Relaxed structures: Sr2ZnNBi

In Sr2ZnNBi, one Bi atom in 6 was replaced by Si, Se or Sb. All runs used one cell of 30 atoms, in which the atoms and the lattice relaxed.

Sr2ZnNBi (P21/m), relaxed in r2SCAN+rVV10:
{"group": "P2_1/m", "cell": {"a": 7.148, "b": 4.231, "c": 8.882, "beta": 108.7}, "sites": [["Bi", "2e", 0.314, 0.25, 0.6969], ["N", "2e", 0.1661, 0.25, 0.1666], ["Sr", "2e", 0.1923, 0.75, 0.3653], ["Sr", "2e", 0.1936, 0.75, 0.969], ["Zn", "2e", 0.4452, 0.25, 0.238]]}

Sr2ZnNBi (P21/m), relaxed in r2SCAN0:
{"group": "P2_1/m", "cell": {"a": 7.187, "b": 4.236, "c": 8.915, "beta": 108.71}, "sites": [["Bi", "2e", 0.3166, 0.25, 0.6978], ["N", "2e", 0.1667, 0.25, 0.167], ["Sr", "2e", 0.1901, 0.75, 0.3639], ["Sr", "2e", 0.1908, 0.75, 0.9687], ["Zn", "2e", 0.4445, 0.25, 0.2375]]}

Si substituting for Bi in Sr2ZnNBi (P21/m), 1 in 6, relaxed in r2SCAN:
30
Lattice="7.1912 -4.1535 -0.0142 -4.3161 0.0007 -8.4997 7.1887 8.3026 -0.0138" pbc="T T T"
Sr 1.432 -3.113 -8.262
Sr 1.383 1.082 -8.223
Sr 1.369 5.133 -8.201
N 3.642 -3.107 -7.095
N 3.625 1.034 -7.088
N 3.585 5.177 -7.094
Zn 5.432 0.842 -6.465
Zn -1.739 1.261 -6.48
Zn 5.364 5.165 -6.485
Si -0.317 3.121 -5.968
Bi -0.264 -1.02 -5.937
Bi 6.948 3.091 -5.94
Sr 3.191 -1.043 -5.407
Sr 3.109 3.08 -5.437
Sr 10.439 3.162 -5.442
Sr 6.858 0.968 -3.182
Sr -0.343 1.109 -3.18
Sr 6.872 5.187 -3.084
Bi 3.093 1.04 -2.593
Bi 10.318 1.038 -2.636
Bi 10.293 5.179 -2.576
Zn 4.663 -1.031 -2.008
Zn 4.693 3.099 -2.042
Zn 11.89 3.111 -2.029
N 6.462 -1.034 -1.446
N 6.47 3.101 -1.412
N 6.48 7.276 -1.421
Sr 8.664 -1.019 -0.285
Sr 8.668 7.288 -0.252
Sr 8.678 3.069 -0.249

Si substituting for Bi in Sr2ZnNBi (P21/m), 1 in 6, relaxed in PBEsol (doubtful: it relaxed to a cell whose proportions differ from the given one's by over 8%):
30
Lattice="7.1362 -4.1117 -0.0036 -4.2951 0.0014 -8.4103 7.1326 8.2169 -0.0037" pbc="T T T"
Sr 1.407 -3.082 -8.163
Sr 1.358 1.072 -8.125
Sr 1.342 5.079 -8.105
N 3.597 -3.075 -7.013
N 3.578 1.024 -7.004
N 3.535 5.122 -7.014
Zn 5.38 0.839 -6.378
Zn -1.732 1.245 -6.407
Zn 5.311 5.111 -6.404
Bi -0.261 -1.01 -5.861
Si -0.309 3.091 -5.889
Bi 6.899 3.06 -5.855
Sr 3.073 3.049 -5.373
Sr 10.352 3.13 -5.368
Sr 3.157 -1.034 -5.343
Sr 6.801 0.955 -3.138
Sr -0.347 1.1 -3.146
Sr 6.815 5.134 -3.042
Bi 3.049 1.03 -2.569
Bi 10.223 1.025 -2.604
Bi 10.196 5.124 -2.54
Zn 4.624 -1.021 -1.976
Zn 4.657 3.066 -2.017
Zn 11.798 3.077 -1.991
N 6.418 -1.022 -1.416
N 6.428 3.067 -1.384
N 6.438 7.202 -1.394
Sr 8.599 -1.008 -0.27
Sr 8.614 3.036 -0.236
Sr 8.604 7.213 -0.239

Si substituting for Bi in Sr2ZnNBi (P21/m), 1 in 6, relaxed in r2SCAN+rVV10:
30
Lattice="7.1562 -4.1376 -0.0049 -4.3059 0.0008 -8.4445 7.1537 8.2708 -0.0048" pbc="T T T"
Sr 1.408 -3.101 -8.2
Sr 1.361 1.078 -8.163
Sr 1.347 5.114 -8.145
N 3.614 -3.095 -7.037
N 3.598 1.029 -7.031
N 3.557 5.158 -7.04
Zn 5.4 0.841 -6.406
Zn -1.736 1.254 -6.431
Zn 5.332 5.146 -6.427
Bi -0.267 -1.016 -5.893
Si -0.315 3.109 -5.921
Bi 6.911 3.079 -5.888
Sr 3.164 -1.039 -5.357
Sr 3.083 3.069 -5.389
Sr 10.377 3.149 -5.384
Sr 6.825 0.965 -3.155
Sr -0.343 1.104 -3.16
Sr 6.838 5.168 -3.062
Bi 3.068 1.037 -2.572
Bi 10.261 1.033 -2.607
Bi 10.235 5.159 -2.545
Zn 4.634 -1.027 -1.991
Zn 4.667 3.086 -2.03
Zn 11.827 3.099 -2.005
N 6.428 -1.029 -1.424
N 6.44 3.087 -1.399
N 6.448 7.249 -1.405
Sr 8.627 -1.015 -0.271
Sr 8.642 3.058 -0.237
Sr 8.632 7.26 -0.239

Si substituting for Bi in Sr2ZnNBi (P21/m), 1 in 6, relaxed in HSE06:
30
Lattice="7.2375 -4.1416 -0.0032 -4.3576 -0.0005 -8.5143 7.238 8.2838 -0.0026" pbc="T T T"
Sr 1.447 -3.106 -8.263
Sr 1.398 1.082 -8.223
Sr 1.387 5.123 -8.198
N 3.648 -3.091 -7.099
N 3.63 1.031 -7.092
N 3.595 5.167 -7.097
Zn 5.448 0.839 -6.465
Zn -1.766 1.255 -6.494
Zn 5.384 5.148 -6.486
Si -0.307 3.114 -5.966
Bi -0.276 -1.022 -5.938
Bi 6.989 3.085 -5.931
Sr 3.183 -1.044 -5.424
Sr 3.106 3.071 -5.45
Sr 10.488 3.157 -5.446
Sr 6.917 0.966 -3.163
Sr -0.333 1.11 -3.174
Sr 6.931 5.177 -3.062
Bi 3.107 1.04 -2.593
Bi 10.383 1.039 -2.624
Bi 10.357 5.17 -2.564
Zn 4.697 -1.025 -2.001
Zn 4.729 3.094 -2.032
Zn 11.973 3.109 -2.008
N 6.504 -1.032 -1.441
N 6.514 3.092 -1.403
N 6.524 7.258 -1.409
Sr 8.697 -1.015 -0.276
Sr 8.713 3.061 -0.239
Sr 8.705 7.271 -0.242

Se substituting for Bi in Sr2ZnNBi (P21/m), 1 in 6, spin-polarized, relaxed in r2SCAN:
30
Lattice="7.1473 -4.2091 -0.0383 -4.2667 -0.0084 -8.4603 7.1319 8.3919 -0.0179" pbc="T T T"
Sr 1.426 -3.165 -8.243
Sr 1.402 1.04 -8.229
Sr 1.381 5.222 -8.203
N 3.643 -3.091 -7.086
N 3.61 0.978 -7.061
N 3.563 5.205 -7.047
Zn 5.401 1.044 -6.473
Zn -1.708 1.053 -6.484
Zn 5.367 5.21 -6.477
Se -0.325 3.147 -6.001
Bi -0.198 -1.049 -5.905
Bi 6.955 3.115 -5.914
Sr 3.211 -1.074 -5.397
Sr 3.148 3.135 -5.392
Sr 10.387 3.132 -5.413
Sr 6.791 1.035 -3.125
Sr -0.353 1.059 -3.104
Sr 6.787 5.244 -3.086
Bi 3.083 1.047 -2.596
Bi 10.231 1.032 -2.62
Bi 10.229 5.231 -2.611
Zn 4.626 -1.056 -2.038
Zn 4.62 3.139 -2.014
Zn 11.771 3.136 -2.04
N 6.439 -1.045 -1.487
N 6.409 3.124 -1.387
N 6.424 7.35 -1.415
Sr 8.617 -1.052 -0.314
Sr 8.627 3.134 -0.292
Sr 8.625 7.336 -0.293

Se substituting for Bi in Sr2ZnNBi (P21/m), 1 in 6, spin-polarized, relaxed in PBEsol (doubtful: it relaxed to a cell whose proportions differ from the given one's by over 8%):
30
Lattice="7.0894 -4.1693 -0.0275 -4.2421 -0.0044 -8.3601 7.0735 8.3116 -0.0128" pbc="T T T"
Sr 1.405 -3.132 -8.134
Sr 1.378 1.036 -8.12
Sr 1.354 5.175 -8.1
N 3.598 -3.06 -6.995
N 3.563 0.975 -6.97
N 3.514 5.159 -6.963
Zn 5.352 1.03 -6.381
Zn -1.698 1.053 -6.398
Zn 5.311 5.162 -6.385
Se -0.328 3.122 -5.916
Bi -0.193 -1.041 -5.821
Bi 6.903 3.092 -5.821
Sr 3.179 -1.063 -5.324
Sr 3.109 3.103 -5.325
Sr 10.297 3.108 -5.337
Sr 6.734 1.021 -3.083
Sr -0.354 1.056 -3.071
Sr 6.73 5.196 -3.042
Bi 3.041 1.037 -2.571
Bi 10.134 1.023 -2.589
Bi 10.129 5.182 -2.578
Zn 4.584 -1.045 -2.002
Zn 4.586 3.109 -2.002
Zn 11.677 3.108 -2.013
N 6.392 -1.034 -1.454
N 6.363 3.092 -1.361
N 6.379 7.28 -1.389
Sr 8.552 -1.041 -0.301
Sr 8.561 3.103 -0.281
Sr 8.558 7.266 -0.281

Se substituting for Bi in Sr2ZnNBi (P21/m), 1 in 6, spin-polarized, relaxed in r2SCAN+rVV10:
30
Lattice="7.1105 -4.1905 -0.0277 -4.2567 -0.0079 -8.4012 7.0955 8.3554 -0.0083" pbc="T T T"
Sr 1.403 -3.151 -8.178
Sr 1.377 1.038 -8.163
Sr 1.355 5.199 -8.139
N 3.615 -3.078 -7.025
N 3.581 0.975 -7
N 3.533 5.184 -6.99
Zn 5.368 1.039 -6.406
Zn -1.702 1.051 -6.433
Zn 5.331 5.187 -6.412
Bi -0.2 -1.047 -5.858
Se -0.32 3.134 -5.944
Bi 6.917 3.104 -5.857
Sr 10.323 3.122 -5.354
Sr 3.184 -1.069 -5.343
Sr 3.112 3.12 -5.343
Sr 6.755 1.027 -3.102
Sr -0.352 1.059 -3.092
Sr 6.752 5.22 -3.059
Bi 3.057 1.042 -2.574
Bi 10.169 1.028 -2.592
Bi 10.166 5.208 -2.578
Zn 4.595 -1.051 -2.016
Zn 4.591 3.125 -1.999
Zn 11.706 3.123 -2.014
N 6.405 -1.04 -1.467
N 6.375 3.109 -1.369
N 6.391 7.318 -1.397
Sr 8.579 -1.045 -0.299
Sr 8.588 3.119 -0.277
Sr 8.585 7.303 -0.277

Sb substituting for Bi in Sr2ZnNBi (P21/m), 1 in 6, relaxed in r2SCAN:
30
Lattice="7.1716 -4.2397 -0.0116 -4.3077 -0.0001 -8.4596 7.1714 8.4789 -0.0114" pbc="T T T"
Sr 1.399 -3.182 -8.206
Sr 1.39 1.072 -8.199
Sr 1.385 5.288 -8.195
N 3.593 -3.173 -7.06
N 3.585 1.058 -7.056
N 3.574 5.294 -7.057
Zn 5.384 1.037 -6.454
Zn -1.779 1.09 -6.452
Zn 5.37 5.292 -6.459
Bi -0.26 -1.058 -5.904
Sb -0.302 3.182 -5.925
Bi 6.915 3.175 -5.91
Sr 3.201 -1.063 -5.384
Sr 3.173 3.174 -5.389
Sr 10.383 3.187 -5.396
Sr 6.834 1.044 -3.113
Sr -0.339 1.075 -3.105
Sr 6.836 5.3 -3.094
Bi 3.12 1.06 -2.573
Bi 10.298 1.059 -2.586
Bi 10.295 5.299 -2.579
Zn 4.658 -1.058 -2.01
Zn 4.665 3.176 -2.023
Zn 11.838 3.181 -2.028
N 6.459 -1.057 -1.43
N 6.455 3.174 -1.411
N 6.46 7.422 -1.418
Sr 8.645 -1.056 -0.278
Sr 8.649 3.173 -0.274
Sr 8.647 7.422 -0.274

Sb substituting for Bi in Sr2ZnNBi (P21/m), 1 in 6, relaxed in PBEsol (doubtful: it relaxed to a cell whose proportions differ from the given one's by over 8%):
30
Lattice="7.1115 -4.2015 0.0004 -4.2857 -0.0002 -8.3602 7.1111 8.4025 0.0008" pbc="T T T"
Sr 1.371 -3.154 -8.099
Sr 1.36 1.064 -8.09
Sr 1.354 5.24 -8.087
N 3.542 -3.145 -6.967
N 3.533 1.049 -6.963
N 3.522 5.246 -6.964
Zn 5.327 1.027 -6.358
Zn -1.774 1.08 -6.371
Zn 5.312 5.244 -6.365
Bi -0.258 -1.049 -5.821
Bi 6.857 3.147 -5.815
Sb -0.3 3.154 -5.842
Sr 3.166 -1.054 -5.309
Sr 3.134 3.146 -5.315
Sr 10.288 3.159 -5.31
Sr 6.772 1.032 -3.064
Sr -0.342 1.068 -3.069
Sr 6.774 5.253 -3.044
Bi 10.198 1.049 -2.548
Bi 3.079 1.051 -2.544
Bi 10.194 5.251 -2.537
Zn 4.616 -1.049 -1.977
Zn 4.625 3.147 -1.996
Zn 11.736 3.152 -1.986
N 6.412 -1.047 -1.398
N 6.409 3.144 -1.381
N 6.413 7.355 -1.387
Sr 8.576 -1.045 -0.262
Sr 8.58 3.144 -0.258
Sr 8.577 7.354 -0.258

Sb substituting for Bi in Sr2ZnNBi (P21/m), 1 in 6, relaxed in r2SCAN+rVV10:
30
Lattice="7.1361 -4.2205 -0.0015 -4.2981 -0.0001 -8.4004 7.1358 8.4405 -0.0013" pbc="T T T"
Sr 1.375 -3.167 -8.142
Sr 1.366 1.067 -8.135
Sr 1.361 5.264 -8.132
N 3.564 -3.159 -7.001
N 3.557 1.053 -6.996
N 3.546 5.271 -6.998
Zn 5.351 1.033 -6.392
Zn -1.776 1.084 -6.4
Zn 5.337 5.268 -6.397
Bi -0.261 -1.053 -5.856
Sb -0.302 3.168 -5.877
Bi 6.879 3.161 -5.853
Sr 3.174 -1.058 -5.332
Sr 3.145 3.16 -5.338
Sr 10.32 3.173 -5.335
Sr 6.801 1.039 -3.085
Sr -0.338 1.07 -3.087
Sr 6.802 5.276 -3.067
Bi 3.094 1.055 -2.551
Bi 10.237 1.054 -2.555
Bi 10.234 5.275 -2.547
Zn 4.629 -1.053 -1.991
Zn 4.636 3.162 -2.006
Zn 11.773 3.166 -2
N 6.425 -1.052 -1.408
N 6.423 3.159 -1.393
N 6.426 7.388 -1.399
Sr 8.608 -1.051 -0.262
Sr 8.612 3.158 -0.258
Sr 8.609 7.388 -0.258

Sb substituting for Bi in Sr2ZnNBi (P21/m), 1 in 6, relaxed in r2SCAN0:
30
Lattice="7.1748 -4.2272 0.0022 -4.3259 -0.0001 -8.4322 7.1748 8.4544 0.0023" pbc="T T T"
Sr 1.396 -3.172 -8.169
Sr 1.388 1.068 -8.162
Sr 1.383 5.273 -8.158
N 3.58 -3.163 -7.02
N 3.573 1.055 -7.016
N 3.564 5.279 -7.017
Zn 5.37 1.035 -6.413
Zn -1.797 1.085 -6.424
Zn 5.357 5.278 -6.418
Bi -0.284 -1.054 -5.885
Sb -0.323 3.173 -5.904
Bi 6.894 3.165 -5.879
Sr 3.172 -1.059 -5.36
Sr 3.147 3.166 -5.365
Sr 10.357 3.178 -5.359
Sr 6.852 1.042 -3.079
Sr -0.326 1.07 -3.085
Sr 6.853 5.285 -3.063
Bi 3.129 1.057 -2.55
Bi 10.31 1.056 -2.549
Bi 10.307 5.284 -2.542
Zn 4.66 -1.055 -1.998
Zn 4.667 3.168 -2.01
Zn 11.841 3.171 -2
N 6.458 -1.054 -1.415
N 6.455 3.165 -1.398
N 6.459 7.4 -1.405
Sr 8.635 -1.053 -0.26
Sr 8.64 3.164 -0.256
Sr 8.637 7.401 -0.257

Sb substituting for Bi in Sr2ZnNBi (P21/m), 1 in 6, relaxed in HSE06:
30
Lattice="7.2035 -4.2408 0.0036 -4.3448 0 -8.4582 7.2033 8.4814 0.0037" pbc="T T T"
Sr 1.405 -3.184 -8.187
Sr 1.396 1.074 -8.18
Sr 1.391 5.289 -8.175
N 3.586 -3.173 -7.041
N 3.578 1.058 -7.037
N 3.569 5.295 -7.038
Zn 5.385 1.039 -6.434
Zn -1.809 1.089 -6.448
Zn 5.372 5.294 -6.439
Bi -0.281 -1.058 -5.898
Sb -0.32 3.183 -5.917
Bi 6.927 3.176 -5.889
Sr 3.185 -1.063 -5.378
Sr 3.157 3.176 -5.383
Sr 10.399 3.188 -5.375
Sr 6.879 1.042 -3.086
Sr -0.328 1.076 -3.094
Sr 6.88 5.303 -3.067
Bi 3.135 1.061 -2.562
Bi 10.345 1.059 -2.561
Bi 10.342 5.301 -2.553
Zn 4.682 -1.058 -1.998
Zn 4.69 3.178 -2.013
Zn 11.893 3.181 -2
N 6.492 -1.058 -1.419
N 6.488 3.175 -1.398
N 6.492 7.424 -1.406
Sr 8.665 -1.056 -0.266
Sr 8.67 3.174 -0.262
Sr 8.667 7.424 -0.263
